Relaxed structures from a DFT study of cyclo[C(CHCH3)CHCHCHCH] adsorbed on Ir(211)

They can include metastable forms and reference structures, such as a clean host or a free molecule. Learned potentials proposed many of the starting structures, and made any amorphous part.

A slab (C7H8Ir72), relaxed in rev-vdW-DF2 with the first 36 atoms held:
87
Lattice="10.5678 0 0 -2.1136 10.3543 0 0 0 25" pbc="T T F"
Ir 9.511 0.863 6
Ir 7.397 2.589 6
Ir 5.284 4.314 6
Ir 3.17 6.04 6
Ir 1.057 7.766 6
Ir -1.057 9.492 6
Ir 3.523 0 6.788
Ir 1.409 1.726 6.788
Ir -0.705 3.451 6.788
Ir 7.75 5.177 6.788
Ir 5.636 6.903 6.788
Ir 3.523 8.629 6.788
Ir 5.988 0.863 7.575
Ir 3.875 2.589 7.575
Ir 1.761 4.314 7.575
Ir -0.352 6.04 7.575
Ir 8.102 7.766 7.575
Ir 5.988 9.492 7.575
Ir 0 0 8.363
Ir 8.454 1.726 8.363
Ir 6.341 3.451 8.363
Ir 4.227 5.177 8.363
Ir 2.114 6.903 8.363
Ir 0 8.629 8.363
Ir 2.466 0.863 9.151
Ir 0.352 2.589 9.151
Ir 8.806 4.314 9.151
Ir 6.693 6.04 9.151
Ir 4.579 7.766 9.151
Ir 2.466 9.492 9.151
Ir 7.045 0 9.938
Ir 4.932 1.726 9.938
Ir 2.818 3.451 9.938
Ir 0.705 5.177 9.938
Ir -1.409 6.903 9.938
Ir 7.045 8.629 9.938
Ir 9.493 0.845 10.716
Ir 7.384 2.572 10.716
Ir 5.275 4.299 10.715
Ir 3.156 6.024 10.713
Ir 1.042 7.747 10.714
Ir -1.07 9.475 10.722
Ir 1.39 1.705 11.449
Ir 1.394 10.333 11.449
Ir 9.841 3.434 11.451
Ir 7.719 5.163 11.496
Ir 5.631 6.869 11.497
Ir 3.51 8.604 11.453
Ir 5.999 0.865 12.252
Ir 3.881 2.596 12.251
Ir 1.762 4.325 12.251
Ir -0.366 6.062 12.273
Ir 8.097 7.761 12.289
Ir 6.016 9.481 12.277
Ir 0.008 0.008 13.128
Ir 8.461 1.722 13.147
Ir 6.338 3.434 13.129
Ir 4.211 5.173 13.098
Ir 2.109 6.908 13.146
Ir 0.007 8.64 13.126
Ir 2.457 0.851 13.768
Ir 0.343 2.57 13.773
Ir 8.82 4.274 13.769
Ir 4.538 7.775 13.771
Ir 2.45 9.478 13.774
Ir 6.633 5.982 13.931
Ir 4.868 1.651 14.499
Ir 2.755 3.369 14.502
Ir 0.687 5.081 14.492
Ir -1.385 6.861 14.546
Ir 4.842 10.32 14.495
Ir 7 8.646 14.56
H 4.155 4.746 16.097
C 6.201 5.451 16.099
H 6.645 4.453 16.197
H 4.298 6.504 16.301
C 7.09 6.528 16.362
C 8.556 6.428 16.515
C -1.479 7.773 16.543
C 6.725 7.948 16.544
C 4.77 5.542 16.559
C 7.95 8.717 16.551
H 9.027 5.544 16.945
H -0.491 8.044 16.914
H 8.039 9.739 16.918
H 5.78 8.26 16.988
H 4.722 5.405 17.655

A slab (C7H8Ir72), relaxed in rev-vdW-DF2 with the first 36 atoms held:
87
Lattice="10.5678 0 0 -2.1136 10.3543 0 0 0 25" pbc="T T F"
Ir 9.511 0.863 6
Ir 7.397 2.589 6
Ir 5.284 4.314 6
Ir 3.17 6.04 6
Ir 1.057 7.766 6
Ir -1.057 9.492 6
Ir 3.523 0 6.788
Ir 1.409 1.726 6.788
Ir -0.705 3.451 6.788
Ir 7.75 5.177 6.788
Ir 5.636 6.903 6.788
Ir 3.523 8.629 6.788
Ir 5.988 0.863 7.575
Ir 3.875 2.589 7.575
Ir 1.761 4.314 7.575
Ir -0.352 6.04 7.575
Ir 8.102 7.766 7.575
Ir 5.988 9.492 7.575
Ir 0 0 8.363
Ir 8.454 1.726 8.363
Ir 6.341 3.451 8.363
Ir 4.227 5.177 8.363
Ir 2.114 6.903 8.363
Ir 0 8.629 8.363
Ir 2.466 0.863 9.151
Ir 0.352 2.589 9.151
Ir 8.806 4.314 9.151
Ir 6.693 6.04 9.151
Ir 4.579 7.766 9.151
Ir 2.466 9.492 9.151
Ir 7.045 0 9.938
Ir 4.932 1.726 9.938
Ir 2.818 3.451 9.938
Ir 0.705 5.177 9.938
Ir -1.409 6.903 9.938
Ir 7.045 8.629 9.938
Ir 9.499 0.851 10.719
Ir 7.38 2.572 10.724
Ir 5.273 4.299 10.72
Ir 3.16 6.027 10.718
Ir 1.044 7.751 10.714
Ir -1.067 9.477 10.713
Ir 1.391 1.703 11.449
Ir 9.842 3.434 11.452
Ir 7.714 5.166 11.487
Ir 5.618 6.875 11.508
Ir 3.516 8.598 11.479
Ir 1.396 10.33 11.451
Ir -0.354 6.047 12.247
Ir 6.023 0.854 12.291
Ir 3.888 2.588 12.256
Ir 1.77 4.319 12.25
Ir 8.089 7.766 12.261
Ir 5.987 9.495 12.26
Ir 10.558 0.003 13.142
Ir 8.466 1.725 13.146
Ir 6.343 3.44 13.137
Ir 4.212 5.161 13.105
Ir 2.101 6.902 13.135
Ir -0.019 8.632 13.146
Ir 2.437 0.847 13.77
Ir 0.34 2.578 13.77
Ir 8.806 4.296 13.78
Ir 4.537 7.757 13.828
Ir 2.408 9.495 13.757
Ir 6.705 6.005 13.908
Ir 4.84 1.666 14.5
Ir 2.75 3.369 14.501
Ir 0.662 5.102 14.499
Ir -1.379 6.822 14.496
Ir 7.088 8.634 14.511
Ir 4.837 10.301 14.586
C 4.435 7.729 15.992
H 4.444 4.855 16.092
C 6.338 5.949 16.073
C 5.834 7.318 16.205
H 3.623 7.05 16.27
H 5.88 3.855 16.368
C 4.358 9.177 16.381
H 7.347 5.865 16.508
C 5.437 4.841 16.574
C 6.615 8.488 16.578
C 5.692 9.63 16.669
H 3.467 9.591 16.853
H 8.059 0.191 17.202
H 7.531 8.423 17.17
H 5.291 4.935 17.666

A slab (C7H8Ir72), relaxed in rev-vdW-DF2 with the first 36 atoms held:
87
Lattice="10.5678 0 0 -2.1136 10.3543 0 0 0 25" pbc="T T F"
Ir 9.511 0.863 6
Ir 7.397 2.589 6
Ir 5.284 4.314 6
Ir 3.17 6.04 6
Ir 1.057 7.766 6
Ir -1.057 9.492 6
Ir 3.523 0 6.788
Ir 1.409 1.726 6.788
Ir -0.705 3.451 6.788
Ir 7.75 5.177 6.788
Ir 5.636 6.903 6.788
Ir 3.523 8.629 6.788
Ir 5.988 0.863 7.575
Ir 3.875 2.589 7.575
Ir 1.761 4.314 7.575
Ir -0.352 6.04 7.575
Ir 8.102 7.766 7.575
Ir 5.988 9.492 7.575
Ir 0 0 8.363
Ir 8.454 1.726 8.363
Ir 6.341 3.451 8.363
Ir 4.227 5.177 8.363
Ir 2.114 6.903 8.363
Ir 0 8.629 8.363
Ir 2.466 0.863 9.151
Ir 0.352 2.589 9.151
Ir 8.806 4.314 9.151
Ir 6.693 6.04 9.151
Ir 4.579 7.766 9.151
Ir 2.466 9.492 9.151
Ir 7.045 0 9.938
Ir 4.932 1.726 9.938
Ir 2.818 3.451 9.938
Ir 0.705 5.177 9.938
Ir -1.409 6.903 9.938
Ir 7.045 8.629 9.938
Ir 9.498 0.843 10.725
Ir 7.38 2.568 10.717
Ir 5.269 4.298 10.716
Ir 3.16 6.026 10.72
Ir 1.044 7.749 10.72
Ir -1.071 9.472 10.719
Ir 1.392 1.703 11.448
Ir 9.848 3.429 11.446
Ir 7.728 5.157 11.449
Ir 5.609 6.889 11.48
Ir 3.514 8.597 11.482
Ir 1.399 10.33 11.451
Ir 3.883 2.592 12.25
Ir 1.767 4.324 12.25
Ir 6.019 0.843 12.285
Ir -0.352 6.049 12.251
Ir 8.092 7.79 12.275
Ir 5.992 9.495 12.291
Ir 10.564 0.003 13.148
Ir 8.459 1.724 13.123
Ir 6.346 3.442 13.144
Ir 4.223 5.169 13.138
Ir 2.108 6.901 13.145
Ir -0.009 8.633 13.147
Ir 2.442 0.851 13.774
Ir 0.344 2.58 13.765
Ir 8.803 4.288 13.77
Ir 6.715 5.978 13.751
Ir 2.409 9.501 13.76
Ir 4.558 7.722 13.864
Ir 4.827 1.695 14.49
Ir 2.754 3.382 14.497
Ir 0.646 5.104 14.499
Ir 9.14 6.802 14.492
Ir 6.96 0.028 14.607
Ir 7.033 8.508 14.57
C 4.665 7.663 16.043
H 9.592 1.313 16.346
C 4.256 9.053 16.339
H 8.556 2.757 16.384
H 4.031 6.834 16.376
C 6.13 7.625 16.355
C 7.48 0.905 16.603
H 3.24 9.321 16.631
H 6.621 6.706 16.675
C 6.606 8.947 16.671
C 5.427 9.835 16.666
C 8.697 1.754 16.811
H 6.536 1.357 16.932
H 7.513 9.178 17.229
H 8.885 1.874 17.893

A slab (C7H8Ir72), relaxed in rev-vdW-DF2 with the first 36 atoms held:
87
Lattice="10.5678 0 0 -2.1136 10.3543 0 0 0 25" pbc="T T F"
Ir 9.511 0.863 6
Ir 7.397 2.589 6
Ir 5.284 4.314 6
Ir 3.17 6.04 6
Ir 1.057 7.766 6
Ir -1.057 9.492 6
Ir 3.523 0 6.788
Ir 1.409 1.726 6.788
Ir -0.705 3.451 6.788
Ir 7.75 5.177 6.788
Ir 5.636 6.903 6.788
Ir 3.523 8.629 6.788
Ir 5.988 0.863 7.575
Ir 3.875 2.589 7.575
Ir 1.761 4.314 7.575
Ir -0.352 6.04 7.575
Ir 8.102 7.766 7.575
Ir 5.988 9.492 7.575
Ir 0 0 8.363
Ir 8.454 1.726 8.363
Ir 6.341 3.451 8.363
Ir 4.227 5.177 8.363
Ir 2.114 6.903 8.363
Ir 0 8.629 8.363
Ir 2.466 0.863 9.151
Ir 0.352 2.589 9.151
Ir 8.806 4.314 9.151
Ir 6.693 6.04 9.151
Ir 4.579 7.766 9.151
Ir 2.466 9.492 9.151
Ir 7.045 0 9.938
Ir 4.932 1.726 9.938
Ir 2.818 3.451 9.938
Ir 0.705 5.177 9.938
Ir -1.409 6.903 9.938
Ir 7.045 8.629 9.938
Ir 9.501 0.847 10.72
Ir 7.387 2.575 10.717
Ir 5.27 4.3 10.713
Ir 3.16 6.026 10.712
Ir 1.046 7.753 10.718
Ir -1.075 9.476 10.725
Ir 1.372 1.715 11.487
Ir 9.842 3.424 11.498
Ir 7.744 5.147 11.478
Ir 5.623 6.878 11.451
Ir 3.504 8.605 11.45
Ir 1.389 10.336 11.451
Ir 5.996 0.866 12.249
Ir 3.874 2.597 12.249
Ir 1.744 4.315 12.268
Ir -0.351 6.042 12.263
Ir 8.138 7.755 12.294
Ir 6.001 9.489 12.255
Ir 8.437 1.706 13.107
Ir 6.327 3.45 13.131
Ir 4.21 5.181 13.142
Ir 2.105 6.908 13.142
Ir 0.011 8.625 13.145
Ir 8.456 10.34 13.144
Ir 2.469 0.839 13.774
Ir 8.763 4.302 13.813
Ir 6.635 6.046 13.757
Ir 4.555 7.752 13.772
Ir 2.458 9.481 13.771
Ir 0.361 2.549 13.894
Ir 4.892 1.651 14.498
Ir 2.844 3.365 14.499
Ir 0.762 5.181 14.521
Ir 6.959 8.576 14.504
Ir 4.875 10.277 14.501
Ir 9.062 6.841 14.586
H 9.567 1.684 16.011
C -0.142 2.372 16.012
C 8.631 4.241 15.963
H 7.795 3.585 16.227
C -0.565 3.759 16.177
C 8.612 5.688 16.366
H 1.28 0.86 16.616
C 0.27 4.893 16.567
C -0.6 6.072 16.662
H 1.892 2.512 16.811
C 0.986 1.881 16.896
H 7.746 6.125 16.866
H 1.176 4.791 17.167
H -0.305 6.975 17.194
H 0.673 1.878 17.957

A slab (C7H8Ir72), relaxed in rev-vdW-DF2 with the first 36 atoms held:
87
Lattice="10.5678 0 0 -2.1136 10.3543 0 0 0 25" pbc="T T F"
Ir 9.511 0.863 6
Ir 7.397 2.589 6
Ir 5.284 4.314 6
Ir 3.17 6.04 6
Ir 1.057 7.766 6
Ir -1.057 9.492 6
Ir 3.523 0 6.788
Ir 1.409 1.726 6.788
Ir -0.705 3.451 6.788
Ir 7.75 5.177 6.788
Ir 5.636 6.903 6.788
Ir 3.523 8.629 6.788
Ir 5.988 0.863 7.575
Ir 3.875 2.589 7.575
Ir 1.761 4.314 7.575
Ir -0.352 6.04 7.575
Ir 8.102 7.766 7.575
Ir 5.988 9.492 7.575
Ir 0 0 8.363
Ir 8.454 1.726 8.363
Ir 6.341 3.451 8.363
Ir 4.227 5.177 8.363
Ir 2.114 6.903 8.363
Ir 0 8.629 8.363
Ir 2.466 0.863 9.151
Ir 0.352 2.589 9.151
Ir 8.806 4.314 9.151
Ir 6.693 6.04 9.151
Ir 4.579 7.766 9.151
Ir 2.466 9.492 9.151
Ir 7.045 0 9.938
Ir 4.932 1.726 9.938
Ir 2.818 3.451 9.938
Ir 0.705 5.177 9.938
Ir -1.409 6.903 9.938
Ir 7.045 8.629 9.938
Ir 9.498 0.84 10.715
Ir 7.382 2.57 10.721
Ir 5.264 4.296 10.715
Ir 3.156 6.02 10.715
Ir 1.042 7.747 10.722
Ir -1.072 9.473 10.714
Ir 1.394 1.701 11.454
Ir 9.848 3.427 11.453
Ir 7.73 5.155 11.457
Ir 5.615 6.883 11.453
Ir 3.504 8.607 11.46
Ir 1.392 10.332 11.46
Ir 5.992 0.87 12.29
Ir 3.898 2.577 12.284
Ir 1.773 4.316 12.256
Ir -0.351 6.042 12.254
Ir 8.103 7.778 12.254
Ir 5.973 9.511 12.28
Ir 0.001 0.003 13.146
Ir 8.461 1.732 13.112
Ir 6.344 3.457 13.115
Ir 4.23 5.178 13.145
Ir 2.116 6.896 13.148
Ir -0.005 8.63 13.146
Ir 2.44 0.853 13.776
Ir 0.336 2.579 13.776
Ir 8.794 4.295 13.79
Ir 6.685 6.027 13.774
Ir 4.576 7.739 13.776
Ir 2.441 9.457 13.762
Ir 2.736 3.396 14.499
Ir 0.647 5.103 14.502
Ir 9.1 6.833 14.499
Ir 7.009 8.54 14.496
Ir 4.872 1.693 14.579
Ir 4.921 10.309 14.564
C 7.474 0.853 16.496
C 6.301 0.016 16.601
C 5.111 0.906 16.609
C 5.573 2.271 16.552
C 7.049 2.265 16.574
H 6.456 4.974 16.593
H 8.47 0.553 16.826
C 7.864 3.337 16.791
H 4.998 3.118 16.926
H 8.941 3.153 16.852
H 8.128 5.472 16.928
H 4.152 0.593 17.021
H 4.169 9.374 17.044
C 7.371 4.704 17.144
H 7.143 4.764 18.224
